Relaxed crystal structures

LaTaON2 (P1), relaxed in r2SCAN:
{"group": "P1", "cell": {"a": 5.764, "b": 9.883, "c": 9.885, "alpha": 108.97, "beta": 90.03, "gamma": 90.04}, "sites": [["La", "1a", 0, 0, 0], ["La", "1a", 0.0024, 0.5029, 0.5033], ["La", "1a", 0.4836, 0.7467, 0.745], ["La", "1a", 0.4877, 0.2481, 0.2481], ["La", "1a", 0.4984, 0.4823, 0.9823], ["La", "1a", 0.5035, 0.9808, 0.4809], ["La", "1a", 0.9838, 0.2339, 0.7332], ["La", "1a", 0.9869, 0.7385, 0.2375], ["Ta", "1a", 0.0036, 0.3776, 0.1215], ["Ta", "1a", 0.0065, 0.8656, 0.606], ["Ta", "1a", 0.0071, 0.1151, 0.3694], ["Ta", "1a", 0.474, 0.1131, 0.872], ["Ta", "1a", 0.5043, 0.3621, 0.6047], ["Ta", "1a", 0.5064, 0.611, 0.3667], ["Ta", "1a", 0.5059, 0.8756, 0.1174], ["Ta", "1a", 0.9737, 0.612, 0.872], ["O", "1a", 0.2195, 0.7739, 0.9667], ["O", "1a", 0.252, 0.5351, 0.7283], ["O", "1a", 0.4014, 0.7437, 0.2345], ["O", "1a", 0.4048, 0.2597, 0.7489], ["O", "1a", 0.7157, 0.0161, 0.7073], ["O", "1a", 0.7542, 0.2535, 0.9483], ["O", "1a", 0.9011, 0.2314, 0.2217], ["O", "1a", 0.9049, 0.747, 0.7366], ["N", "1a", 0.057, 0.9985, 0.4926], ["N", "1a", 0.0614, 0.4971, 0.9909], ["N", "1a", 0.2099, 0.2773, 0.4809], ["N", "1a", 0.2101, 0.4824, 0.2694], ["N", "1a", 0.2207, 0.9862, 0.7663], ["N", "1a", 0.2442, 0.0184, 0.2228], ["N", "1a", 0.2472, 0.7348, 0.5146], ["N", "1a", 0.2567, 0.2334, 0.0174], ["N", "1a", 0.5562, 0.4926, 0.4879], ["N", "1a", 0.5625, 0.9901, 0.9826], ["N", "1a", 0.7101, 0.4983, 0.205], ["N", "1a", 0.7115, 0.2156, 0.497], ["N", "1a", 0.7217, 0.7153, -0.0004], ["N", "1a", 0.7448, 0.7586, 0.4609], ["N", "1a", 0.7445, 0.965, 0.2506], ["N", "1a", 0.7568, 0.4678, 0.7479]]}
